Relaxed point defects in ScNbO4 (P2/c)

Each is one defect in a periodic cell, named by the atoms that it adds and removes. Nearby atoms may have rearranged, and its site needn't be the most stable one. Unless it was free, the lattice is the bulk crystal's, which may come from another functional.

Sn in place of one Sc atom (Nb40O160Sc39Sn, charge -1), relaxed in r2SCAN:
240
Lattice="-14.5506 0 5.1156 -9.5558 -11.3769 -5.0761 9.5558 -11.3769 5.0761" pbc="T T T"
Sn -9.578 -10.266 -3.801
O -5.893 -12.006 -3.008
O -10.76 -12.062 -2.934
O -6.116 -9.133 -2.879
O -6.109 -14.828 -2.848
O -11.021 -9.024 -2.719
O -8.268 -7.975 -2.263
O -8.275 -13.653 -2.222
O -13.318 -10.749 -2.052
O -8.392 -10.827 -1.955
Sc -4.805 -18.105 -1.264
Nb -7.217 -15.28 -1.263
Nb -2.384 -15.293 -1.266
Sc -4.804 -12.413 -1.268
Nb -7.187 -9.576 -1.255
Nb -2.39 -9.596 -1.269
Sc -9.635 -6.776 -1.277
Sc -4.795 -6.728 -1.266
Nb -2.384 -3.903 -1.267
Nb -12.048 -15.288 -1.25
Sc -14.443 -12.426 -1.248
Sc -9.618 -12.434 -1.233
Nb -12.083 -9.585 -1.194
O -1.124 -16.463 -0.461
O -1.128 -10.759 -0.455
O -1.128 -5.072 -0.455
O -10.776 -16.448 -0.443
O -5.954 -16.441 -0.449
O -15.598 -10.756 -0.427
O -10.786 -10.752 -0.425
O -20.389 -10.749 -0.439
O -5.91 -10.745 -0.443
O -5.95 -5.068 -0.449
O -1.332 -19.353 -0.268
O -6.159 -19.321 -0.308
O -15.803 -13.638 -0.291
O -10.987 -13.648 -0.288
O -6.163 -13.625 -0.313
O -1.335 -13.643 -0.315
O -15.808 -7.939 -0.292
O -11 -7.937 -0.254
O -6.143 -7.932 -0.294
O -1.337 -7.947 -0.316
O -1.325 -2.276 -0.308
O -3.484 -20.509 0.349
O -8.306 -14.808 0.33
O -3.481 -14.82 0.325
O -8.306 -9.113 0.333
O -3.48 -9.127 0.322
O -3.491 -3.451 0.319
O -13.137 -14.82 0.35
O -22.945 -12.063 0.443
O -17.937 -9.13 0.353
O -13.162 -9.102 0.4
O -8.517 -17.69 0.471
O -3.715 -17.689 0.468
O -18.152 -12.011 0.483
O -13.343 -12.002 0.484
O -8.532 -12.012 0.513
O -3.688 -12.006 0.463
O -13.343 -6.296 0.491
O -8.526 -6.327 0.455
O -3.693 -6.315 0.465
Sc -4.847 -21.72 1.289
Nb -7.253 -18.852 1.284
Nb -2.47 -18.857 1.312
Sc -14.487 -16.039 1.305
Sc -9.671 -16.013 1.279
Sc -4.847 -16.024 1.277
Sc -0.022 -16.036 1.273
Nb -21.709 -13.185 1.31
Nb -16.9 -13.174 1.302
Nb -12.079 -13.166 1.294
Nb -7.247 -13.16 1.287
Nb -2.434 -13.168 1.277
Nb 2.39 -13.168 1.269
Sc -19.304 -10.343 1.296
Sc -14.502 -10.349 1.31
Sc -9.671 -10.324 1.284
Sc -4.84 -10.332 1.283
Sc -0.022 -10.339 1.273
Nb -16.897 -7.475 1.301
Nb -12.091 -7.456 1.32
Nb -7.26 -7.474 1.283
Nb -2.433 -7.478 1.276
Nb 2.388 -7.478 1.27
Sc -9.663 -4.662 1.28
Sc -4.846 -4.654 1.283
Sc -0.022 -4.647 1.273
Nb -7.251 -1.797 1.283
Nb -2.441 -1.807 1.275
O -15.625 -17.705 2.13
O -10.808 -17.673 2.095
O -6.008 -17.678 2.1
O -1.19 -17.679 2.087
O 3.671 -17.69 2.078
O -15.638 -12.015 2.122
O -10.826 -12 2.111
O -5.987 -11.998 2.103
O -1.168 -12.007 2.086
O 3.644 -12.006 2.083
O -15.634 -6.313 2.114
O -10.814 -6.306 2.123
O -5.998 -6.311 2.099
O -1.168 -6.322 2.086
O 3.648 -6.315 2.081
O -5.999 -0.634 2.103
O -10.99 -20.479 2.186
O -6.214 -20.507 2.232
O -6.199 -14.806 2.238
O -1.377 -14.816 2.231
O 3.436 -14.82 2.221
O -6.204 -9.123 2.238
O -1.383 -9.132 2.223
O 3.436 -9.127 2.224
O -1.401 -3.469 2.233
O -11.014 -3.444 2.235
O -6.205 -3.445 2.237
O -15.845 -14.825 2.255
O -11.027 -14.811 2.252
O -15.842 -9.123 2.261
O -11.026 -9.119 2.26
O -13.151 -19.313 2.839
O -8.343 -19.316 2.877
O -3.606 -19.299 2.89
O -17.99 -13.637 2.896
O -13.174 -13.638 2.889
O -8.345 -13.625 2.884
O -3.525 -13.63 2.869
O 1.291 -13.643 2.861
O -3.533 -7.952 2.86
O -17.992 -7.944 2.894
O -13.168 -7.937 2.917
O -8.346 -7.942 2.88
O 1.293 -7.947 2.862
O -8.348 -2.261 2.876
O -3.548 -2.278 2.876
O -8.553 -22.133 3.012
O -13.379 -16.458 3.032
O 1.08 -16.463 3.006
O -18.201 -16.445 3.034
O -8.555 -16.422 3.003
O -3.746 -16.433 3.009
O -18.193 -10.757 3.026
O -13.387 -10.759 3.034
O -3.731 -10.761 3.008
O 1.083 -10.759 3.001
O -8.567 -10.746 3.021
O -18.197 -5.064 3.034
O -13.375 -5.072 3.028
O -8.555 -5.073 3.013
O -3.747 -5.081 3.01
O 1.084 -5.072 3.001
Nb -12.068 -20.961 3.78
Nb -7.298 -20.97 3.831
Sc -9.684 -18.081 3.82
Sc -4.911 -18.082 3.842
Nb -12.125 -15.288 3.841
Nb -7.298 -15.267 3.831
Nb -2.471 -15.288 3.821
Nb 2.339 -15.293 3.811
Sc -14.53 -12.428 3.849
Sc -9.712 -12.419 3.831
Sc -4.883 -12.419 3.831
Sc -0.065 -12.429 3.813
Sc 4.76 -12.413 3.814
Nb -12.121 -9.598 3.842
Nb -7.297 -9.595 3.831
Nb -2.474 -9.598 3.82
Nb 2.345 -9.596 3.814
Nb 7.144 -9.577 3.801
Sc -14.535 -6.73 3.848
Sc -9.704 -6.741 3.842
Sc -4.891 -6.741 3.819
Sc -0.06 -6.73 3.814
Nb -12.103 -3.912 3.835
Nb -7.298 -3.911 3.83
Sc -9.707 -1.049 3.833
Sc -14.516 -18.153 3.862
O 8.347 -10.828 4.503
O -1.216 -16.458 4.629
O -1.209 -10.759 4.628
O 3.597 -10.757 4.635
O -6.028 -10.747 4.64
O -6.04 -5.073 4.648
O -10.849 -16.433 4.653
O -6.04 -16.423 4.657
O -10.864 -10.761 4.654
O -1.427 -7.937 4.745
O -10.848 -5.082 4.651
O -10.988 -19.3 4.771
O -11.07 -13.63 4.792
O -6.25 -13.625 4.778
O -1.421 -13.638 4.773
O 3.395 -13.637 4.765
O -11.061 -7.952 4.802
O -6.248 -7.942 4.782
O -11.046 -2.279 4.786
O -13.13 -20.401 5.305
O -13.218 -14.816 5.43
O -8.397 -14.806 5.423
O -3.569 -14.811 5.41
O 1.25 -14.824 5.405
O -13.212 -9.132 5.439
O -8.39 -9.124 5.424
O -3.569 -9.119 5.402
O 1.247 -9.123 5.401
O -13.194 -3.47 5.429
O -8.389 -3.445 5.425
O 1.043 -12.015 5.54
O -3.782 -6.306 5.538
O -13.405 -17.679 5.573
O -8.586 -17.678 5.562
O -13.427 -12.007 5.575
O -8.608 -11.998 5.559
O -3.77 -12 5.551
O 5.849 -12.006 5.554
O -13.428 -6.322 5.576
O -8.596 -6.311 5.562
Nb -12.126 -18.857 6.349
Nb -2.504 -7.456 6.341
Sc -9.748 -16.024 6.384
Sc -4.925 -16.013 6.383
Nb -7.348 -13.16 6.374
Nb -2.516 -13.166 6.368
Sc -9.755 -10.332 6.378
Sc -4.924 -10.324 6.377
Sc -0.093 -10.349 6.352
Nb -7.335 -7.474 6.378
Sc -9.749 -4.654 6.379
O -6.063 -12.011 7.149
O -1.253 -12.002 7.177
O -6.29 -14.808 7.331
O -6.289 -9.113 7.329
O -8.432 -13.625 7.975
O -3.608 -13.647 7.951
O -8.452 -7.932 7.955
O -3.81 -10.751 8.087
O -8.685 -10.744 8.104
Sc -4.976 -12.432 8.895

W in place of one Nb atom (Nb15O64Sc16W, charge -3), loosely relaxed in r2SCAN:
96
Lattice="9.6426 -5.6885 -0.0158 -9.6426 -5.6885 0.0158 0.1735 -5.6885 -10.1837" pbc="T T T"
O -3.266 -9.163 -9.877
O 1.523 -9.167 -9.856
O 6.198 -11.996 -9.779
O 6.298 -9.14 -9.848
O 1.223 -14.905 -9.689
O 1.309 -12.084 -9.695
O -3.532 -12.006 -9.69
O 1.268 -6.361 -9.673
W 2.554 -13.479 -9.155
Nb -2.31 -13.203 -8.876
Sc 4.901 -10.485 -8.921
Sc 0.195 -10.442 -8.929
Sc -4.69 -10.319 -8.936
Nb -2.265 -7.534 -8.941
Nb 2.573 -7.496 -8.917
Sc 0.042 -16.158 -8.797
O 3.828 -12.099 -8.206
O -1.005 -12.057 -8.09
O -5.828 -12.002 -8.099
O -1.184 -9.193 -7.967
O 3.607 -9.154 -8
O -6.071 -9.129 -7.984
O -1.03 -6.426 -8.014
O -1.281 -14.859 -7.926
O -3.374 -7.986 -7.354
O 1.494 -13.637 -7.302
O 1.474 -7.967 -7.329
O 6.252 -7.948 -7.289
O -3.551 -10.753 -7.182
O 1.246 -10.765 -7.173
O 6.037 -10.783 -7.187
O 1.187 -5.123 -7.093
Sc -4.811 -6.778 -6.469
Sc 0.154 -12.443 -6.381
Nb -2.257 -9.616 -6.362
Nb 2.522 -9.607 -6.395
Nb -7.205 -9.533 -6.37
Sc 4.914 -6.671 -6.378
Nb 7.288 -9.638 -6.346
Sc 0.143 -6.798 -6.301
O 3.767 -10.771 -5.568
O -5.861 -10.702 -5.604
O -1.025 -10.769 -5.527
O 8.39 -7.96 -5.459
O 3.585 -7.943 -5.482
O -1.076 -5.098 -5.528
O -6.075 -7.96 -5.36
O -1.266 -7.963 -5.407
O -3.387 -9.122 -4.775
O 1.417 -9.113 -4.827
O 6.233 -9.128 -4.763
O -3.633 -6.323 -4.667
O 6.056 -6.302 -4.664
O 1.381 -3.428 -4.744
O 1.222 -11.995 -4.637
O 1.222 -6.361 -4.594
Sc -4.788 -10.285 -3.877
Nb 7.337 -7.457 -3.871
Sc 4.844 -10.339 -3.817
Nb -7.175 -7.464 -3.786
Nb -2.394 -7.463 -3.816
Nb 2.557 -7.548 -3.809
Sc 0.084 -4.73 -3.823
Sc 0.146 -10.305 -3.723
O 3.793 -6.265 -3.103
O -1.063 -11.994 -3.021
O -5.901 -6.311 -2.998
O -1.094 -6.336 -2.992
O -6.137 -9.116 -2.874
O 3.528 -9.101 -2.938
O -1.261 -3.452 -2.911
O -1.295 -9.104 -2.836
O 6.267 -7.922 -2.269
O -3.471 -7.892 -2.218
O 1.385 -7.925 -2.24
O 6.014 -4.974 -2.178
O 1.378 -2.244 -2.209
O 1.176 -5.08 -2.074
O -3.629 -5.033 -2.097
O 1.13 -10.696 -2.023
Sc 4.949 -6.622 -1.397
Nb -2.329 -3.886 -1.303
Nb 2.421 -3.89 -1.286
Sc 0.084 -0.908 -1.29
Nb -2.39 -9.549 -1.243
Sc 0.055 -6.763 -1.232
Sc -4.837 -6.631 -1.238
Nb 2.431 -9.279 -1.003
O -1.104 -5.076 -0.48
O 3.732 -5.016 -0.539
O -1.2 -10.768 -0.421
O 3.735 -7.762 -0.401
O -5.911 -5.016 -0.447
O -6.177 -7.912 -0.332
O -1.388 -7.917 -0.314
O -1.31 -2.254 -0.35

W in place of one Nb atom (Nb15O64Sc16W, charge -2, atomic moments summing to 0.9 μB), loosely relaxed in r2SCAN:
96
Lattice="9.6426 -5.6885 -0.0158 -9.6426 -5.6885 0.0158 0.1735 -5.6885 -10.1837" pbc="T T T"
O -3.269 -9.159 -9.873
O 1.527 -9.169 -9.853
O 6.301 -9.139 -9.852
O 6.188 -11.997 -9.773
O 1.252 -14.884 -9.712
O 1.321 -12.108 -9.725
O -3.527 -12.007 -9.696
O 1.272 -6.356 -9.677
W 2.549 -13.439 -9.121
Nb -2.3 -13.203 -8.876
Sc 4.903 -10.466 -8.922
Sc 0.187 -10.426 -8.926
Sc -4.644 -10.334 -8.898
Nb -2.264 -7.527 -8.937
Nb 2.574 -7.494 -8.915
Sc 0.041 -16.15 -8.823
O 3.819 -12.097 -8.201
O -0.994 -12.057 -8.097
O -5.814 -12.01 -8.099
O -1.182 -9.19 -7.967
O 3.606 -9.15 -7.988
O -6.076 -9.146 -8.013
O -1.025 -6.415 -8.021
O -1.271 -14.856 -7.933
O -3.375 -7.992 -7.355
O 1.511 -13.627 -7.296
O 1.474 -7.961 -7.323
O 6.26 -7.95 -7.294
O -3.54 -10.766 -7.165
O 1.247 -10.768 -7.182
O 6.04 -10.781 -7.19
O 1.207 -5.109 -7.119
Sc -4.8 -6.769 -6.464
Sc 0.153 -12.442 -6.376
Nb -2.249 -9.611 -6.357
Nb 2.512 -9.607 -6.391
Nb 7.293 -9.635 -6.351
Nb -7.203 -9.54 -6.37
Sc 4.917 -6.69 -6.372
Sc 0.14 -6.789 -6.305
O 3.763 -10.767 -5.567
O -5.863 -10.706 -5.606
O -1.02 -10.767 -5.527
O 8.39 -7.958 -5.455
O 3.579 -7.943 -5.459
O -1.065 -5.093 -5.538
O -6.066 -7.961 -5.367
O -1.268 -7.958 -5.41
O -3.386 -9.124 -4.772
O 1.409 -9.113 -4.818
O 6.235 -9.129 -4.767
O 1.39 -3.432 -4.763
O -3.637 -6.323 -4.665
O 6.046 -6.306 -4.654
O 1.227 -11.999 -4.635
O 1.22 -6.359 -4.591
Sc -4.788 -10.291 -3.877
Nb 7.334 -7.459 -3.868
Sc 4.845 -10.335 -3.82
Nb -7.162 -7.463 -3.79
Nb -2.402 -7.468 -3.822
Nb 2.55 -7.543 -3.805
Sc 0.079 -4.713 -3.827
Sc 0.138 -10.313 -3.726
O 3.772 -6.279 -3.083
O -1.064 -11.996 -3.019
O -5.9 -6.307 -2.989
O -1.106 -6.322 -3.007
O -6.136 -9.121 -2.877
O 3.508 -9.115 -2.931
O -1.268 -3.449 -2.906
O -1.293 -9.097 -2.836
O 6.257 -7.925 -2.265
O -3.472 -7.895 -2.218
O 1.395 -7.913 -2.201
O 6.008 -4.983 -2.174
O 1.381 -2.245 -2.219
O 1.161 -5.071 -2.075
O -3.639 -5.033 -2.091
O 1.143 -10.694 -2.023
Sc 4.95 -6.627 -1.381
Sc 0.006 -6.749 -1.27
Nb -2.338 -3.885 -1.303
Nb 2.418 -3.892 -1.287
Sc 0.082 -0.928 -1.291
Nb -2.393 -9.553 -1.248
Sc -4.827 -6.647 -1.24
Nb 2.443 -9.334 -1.03
O -1.108 -5.074 -0.474
O 3.728 -5.02 -0.536
O -1.195 -10.769 -0.43
O 3.696 -7.781 -0.4
O -5.923 -4.998 -0.421
O -6.18 -7.909 -0.334
O -1.388 -7.921 -0.318
O -1.313 -2.254 -0.346

W in place of one Nb atom (Nb15O64Sc16W, atomic moments summing to 1 μB), loosely relaxed in r2SCAN:
96
Lattice="9.6426 -5.6885 -0.0158 -9.6426 -5.6885 0.0158 0.1735 -5.6885 -10.1837" pbc="T T T"
O -3.313 -14.809 -9.866
O 1.53 -14.787 -9.864
O -3.305 -9.129 -9.863
O 1.513 -9.121 -9.868
O -3.517 -11.995 -9.716
O 6.129 -12.001 -9.737
O 1.306 -6.305 -9.728
O 1.319 -12.016 -9.65
Sc 0.159 -16.017 -8.908
Nb -2.257 -13.165 -8.908
W 2.563 -13.231 -8.916
Sc -4.675 -10.329 -8.907
Sc 0.169 -10.34 -8.896
Sc 4.958 -10.34 -8.933
Nb -2.258 -7.477 -8.906
Nb 2.563 -7.474 -8.915
O 3.808 -12.016 -8.18
O -5.821 -11.994 -8.087
O -1.002 -12.002 -8.092
O -0.998 -6.307 -8.098
O -1.212 -14.818 -7.952
O -6.048 -9.099 -7.953
O 3.612 -9.121 -7.961
O -1.204 -9.121 -7.95
O 1.457 -13.628 -7.369
O -3.359 -7.943 -7.318
O 1.467 -7.936 -7.321
O 6.289 -7.944 -7.33
O 6.064 -10.755 -7.197
O -3.569 -10.748 -7.175
O 1.245 -10.741 -7.152
O 1.245 -5.062 -7.176
Sc 0.108 -12.428 -6.37
Nb -2.303 -9.589 -6.362
Nb 2.519 -9.584 -6.367
Nb 7.332 -9.599 -6.381
Sc -4.743 -6.734 -6.393
Sc 0.105 -6.725 -6.368
Sc 4.934 -6.729 -6.376
Nb -7.127 -9.588 -6.343
O -1.047 -10.762 -5.551
O 3.778 -10.759 -5.568
O -5.859 -10.749 -5.546
O -1.052 -5.072 -5.54
O -6.088 -7.94 -5.409
O -1.249 -7.944 -5.406
O 3.574 -7.938 -5.414
O 8.388 -7.948 -5.426
O -8.238 -9.121 -4.771
O -3.395 -9.129 -4.766
O 1.432 -9.124 -4.761
O 6.243 -9.13 -4.786
O 1.208 -12.003 -4.635
O -3.618 -6.329 -4.646
O 1.22 -6.309 -4.636
O 6.036 -6.317 -4.643
Sc -4.748 -10.34 -3.806
Sc 0.057 -10.34 -3.826
Sc 4.894 -10.35 -3.836
Nb -7.169 -7.471 -3.807
Nb -2.344 -7.471 -3.815
Nb 2.48 -7.472 -3.823
Nb 7.298 -7.483 -3.831
Sc 0.059 -4.661 -3.811
O -1.082 -12.007 -3.003
O -5.908 -6.311 -2.994
O -1.071 -6.329 -2.984
O 3.745 -6.316 -3.012
O -6.122 -9.124 -2.869
O -1.296 -9.129 -2.865
O 3.548 -9.122 -2.86
O -1.291 -3.442 -2.86
O -3.44 -7.944 -2.224
O 1.4 -7.939 -2.22
O 6.208 -7.948 -2.235
O 1.38 -2.249 -2.232
O 1.169 -10.748 -2.086
O -3.638 -5.072 -2.09
O 1.174 -5.07 -2.078
O 6 -5.074 -2.096
Nb -2.387 -9.589 -1.269
Nb 2.437 -9.59 -1.289
Sc -4.793 -6.726 -1.262
Sc 4.845 -6.738 -1.275
Nb -2.379 -3.912 -1.265
Nb 2.434 -3.896 -1.278
Sc 0.019 -1.04 -1.27
Sc 0.053 -6.734 -1.237
O -1.121 -10.749 -0.456
O -5.936 -5.063 -0.454
O 3.707 -5.053 -0.494
O -1.111 -5.068 -0.449
O -1.33 -7.944 -0.311
O 3.499 -7.942 -0.275
O -1.335 -2.256 -0.316
O 3.486 -2.248 -0.324

W in place of one Nb atom (Nb39O160Sc40W, charge +1), relaxed in r2SCAN:
240
Lattice="-14.5506 0 5.1156 -9.5558 -11.3769 -5.0761 9.5558 -11.3769 5.0761" pbc="T T T"
Nb -7.167 -13.153 -3.807
Sc -9.592 -10.339 -3.808
O -10.724 -11.998 -2.991
O -5.907 -11.988 -2.99
O -6.115 -14.803 -2.855
O -6.151 -9.098 -2.893
O -10.926 -9.117 -2.842
O -8.238 -7.91 -2.284
O -8.26 -13.621 -2.215
O -13.292 -10.745 -2.067
O -8.473 -10.728 -2.078
Sc -4.798 -18.106 -1.266
Nb -12.033 -15.279 -1.254
Nb -7.209 -15.276 -1.262
Nb -2.374 -15.287 -1.262
Sc -9.623 -12.418 -1.257
Sc -4.792 -12.433 -1.269
Nb -12.031 -9.586 -1.253
Nb -2.392 -9.59 -1.263
Sc -9.633 -6.715 -1.256
Nb -2.404 -3.909 -1.275
Sc -14.442 -12.414 -1.249
Nb -7.203 -9.602 -1.244
Sc -4.79 -6.728 -1.25
O -5.945 -16.438 -0.451
O -1.129 -10.751 -0.454
O -5.943 -10.75 -0.455
O -5.95 -5.074 -0.465
O -1.138 -5.064 -0.459
O -10.771 -16.44 -0.439
O -1.098 -16.446 -0.445
O -20.411 -10.728 -0.42
O -15.593 -10.745 -0.431
O -10.769 -10.75 -0.445
O -6.156 -19.316 -0.305
O -1.318 -19.32 -0.313
O -15.8 -13.628 -0.29
O -10.982 -13.626 -0.304
O -6.157 -13.626 -0.308
O -1.33 -13.633 -0.31
O -15.81 -7.933 -0.288
O -10.978 -7.932 -0.302
O -6.177 -7.935 -0.339
O -1.344 -7.941 -0.315
O -1.347 -2.261 -0.32
O -3.473 -20.495 0.323
O -13.125 -14.811 0.34
O -8.304 -14.807 0.33
O -3.474 -14.814 0.324
O -17.96 -9.116 0.344
O -13.127 -9.118 0.336
O -8.317 -9.113 0.301
O -3.491 -9.12 0.325
O -3.491 -3.433 0.319
O -8.515 -17.684 0.474
O -3.684 -17.688 0.462
O -22.978 -11.988 0.492
O -18.161 -11.998 0.493
O -13.338 -11.995 0.48
O -8.51 -11.988 0.464
O -3.694 -12 0.463
O -13.34 -6.309 0.481
O -8.518 -6.311 0.466
O -3.702 -6.315 0.462
Sc -4.843 -21.705 1.279
W 2.389 -18.907 1.27
Nb -7.252 -18.846 1.284
Nb -2.424 -18.85 1.275
Sc -14.481 -16.018 1.301
Sc -9.661 -16.018 1.286
Sc -4.839 -16.022 1.278
Sc -0.028 -15.996 1.296
Nb -16.893 -13.162 1.302
Nb -12.076 -13.158 1.288
Nb -7.254 -13.156 1.28
Nb -2.43 -13.159 1.276
Nb 2.389 -13.167 1.269
Sc -19.293 -10.34 1.309
Sc -14.487 -10.328 1.299
Sc -9.673 -10.333 1.286
Sc -4.834 -10.337 1.291
Sc -0.019 -10.333 1.276
Nb -16.905 -7.473 1.304
Nb -12.076 -7.469 1.294
Nb -7.256 -7.466 1.281
Nb -2.432 -7.475 1.283
Nb 2.389 -7.47 1.269
Sc -9.667 -4.641 1.292
Sc -4.847 -4.641 1.278
Sc -0.025 -4.642 1.27
Nb -7.253 -1.781 1.29
Nb -2.435 -1.785 1.276
O 3.572 -17.759 2.037
O -15.627 -17.693 2.117
O -10.81 -17.688 2.113
O -5.988 -17.686 2.097
O -1.146 -17.688 2.075
O -15.635 -11.997 2.114
O -10.812 -11.999 2.102
O -5.989 -11.999 2.094
O -1.171 -11.998 2.092
O 3.651 -12.007 2.081
O -15.644 -6.312 2.116
O -10.814 -6.307 2.105
O -5.992 -6.312 2.09
O -1.172 -6.312 2.09
O 3.654 -6.309 2.082
O -5.991 -0.618 2.098
O -6.202 -20.495 2.242
O -11.022 -14.809 2.242
O -6.2 -14.809 2.235
O -1.377 -14.807 2.237
O 3.434 -14.83 2.219
O -11.027 -9.121 2.244
O -6.211 -9.122 2.22
O -1.383 -9.121 2.235
O 3.441 -9.122 2.222
O -11.025 -3.43 2.248
O -6.204 -3.434 2.238
O -1.385 -3.434 2.229
O -11.012 -20.49 2.278
O -15.838 -14.81 2.259
O -15.856 -9.118 2.255
O -13.152 -19.312 2.916
O -8.351 -19.309 2.88
O -3.518 -19.31 2.866
O -17.981 -13.638 2.899
O -13.167 -13.631 2.886
O -8.346 -13.627 2.873
O -3.526 -13.63 2.869
O 1.292 -13.633 2.86
O -18.011 -7.943 2.891
O -13.173 -7.939 2.883
O -8.352 -7.938 2.865
O -3.527 -7.941 2.876
O 1.296 -7.939 2.863
O -3.529 -2.251 2.868
O -8.347 -2.249 2.882
O -8.56 -22.127 3.023
O -13.379 -16.451 3.043
O -18.19 -16.441 3.038
O -8.56 -16.442 3.024
O -3.735 -16.44 3.01
O 1.079 -16.435 3.007
O -18.207 -10.751 3.04
O -13.383 -10.75 3.028
O -3.736 -10.751 3.018
O 1.084 -10.753 3.005
O -8.562 -10.748 3.013
O -18.231 -5.069 3.023
O -13.384 -5.061 3.029
O -8.558 -5.063 3.017
O -3.741 -5.062 3.007
O 1.082 -5.058 3.001
Nb -12.127 -20.979 3.823
Nb -7.299 -20.963 3.831
Sc -14.538 -18.105 3.829
Sc -9.696 -18.092 3.834
Sc -4.886 -18.107 3.827
Nb -12.114 -15.273 3.834
Nb -7.29 -15.276 3.824
Nb -2.483 -15.275 3.83
Nb 2.341 -15.273 3.821
Sc -14.529 -12.419 3.842
Sc -9.707 -12.419 3.833
Sc -4.886 -12.422 3.827
Sc -0.065 -12.419 3.821
Sc 4.756 -12.419 3.813
Nb -12.12 -9.589 3.84
Nb -7.299 -9.589 3.823
Nb -2.475 -9.589 3.832
Nb 2.346 -9.589 3.814
Sc -14.531 -6.729 3.845
Sc -9.711 -6.727 3.835
Sc -4.886 -6.725 3.827
Sc -0.061 -6.727 3.82
Nb -12.12 -3.899 3.84
Nb -7.296 -3.902 3.833
Sc -9.706 -1.041 3.835
O -10.852 -16.435 4.648
O -6.038 -16.44 4.644
O -1.213 -16.442 4.631
O -10.857 -10.753 4.649
O -6.037 -10.751 4.636
O 3.61 -10.75 4.626
O 8.433 -10.751 4.614
O -1.211 -10.748 4.641
O -6.032 -5.062 4.647
O -10.855 -5.058 4.653
O -11.065 -13.633 4.794
O -6.247 -13.63 4.785
O -1.427 -13.627 4.781
O 3.394 -13.631 4.769
O -11.068 -7.939 4.792
O -6.246 -7.941 4.778
O -1.421 -7.939 4.789
O -11.068 -2.244 4.793
O -11.091 -19.287 4.862
O -13.208 -14.829 5.435
O -8.396 -14.807 5.417
O -3.573 -14.809 5.419
O 1.249 -14.809 5.412
O -13.214 -9.122 5.432
O -8.39 -9.12 5.419
O -3.563 -9.122 5.434
O 1.254 -9.12 5.41
O -13.215 -3.426 5.433
O -8.389 -3.434 5.425
O -13.179 -20.475 5.47
O 5.862 -11.997 5.54
O -13.346 -17.76 5.618
O -8.627 -17.688 5.58
O -13.424 -12.007 5.574
O -8.602 -11.998 5.562
O -3.784 -11.999 5.56
O 1.039 -11.999 5.552
O -13.426 -6.309 5.573
O -8.601 -6.312 5.564
O -3.781 -6.312 5.564
Sc -9.745 -15.996 6.358
Sc -4.934 -16.022 6.376
Nb -7.343 -13.159 6.378
Nb -2.518 -13.156 6.374
Sc -9.754 -10.333 6.378
Sc -4.94 -10.337 6.362
Sc -0.1 -10.332 6.368
Nb -7.34 -7.474 6.372
Nb -2.516 -7.466 6.373
Sc -9.748 -4.642 6.385
O -6.078 -12 7.191
O -1.263 -11.988 7.19
O -6.299 -14.815 7.33
O -6.283 -9.121 7.328
O -8.443 -13.633 7.964
O -3.616 -13.626 7.962
O -8.429 -7.94 7.969
O -8.644 -10.751 8.108
O -3.83 -10.75 8.109
Sc -4.981 -12.433 8.924
Nb -7.382 -9.59 8.917
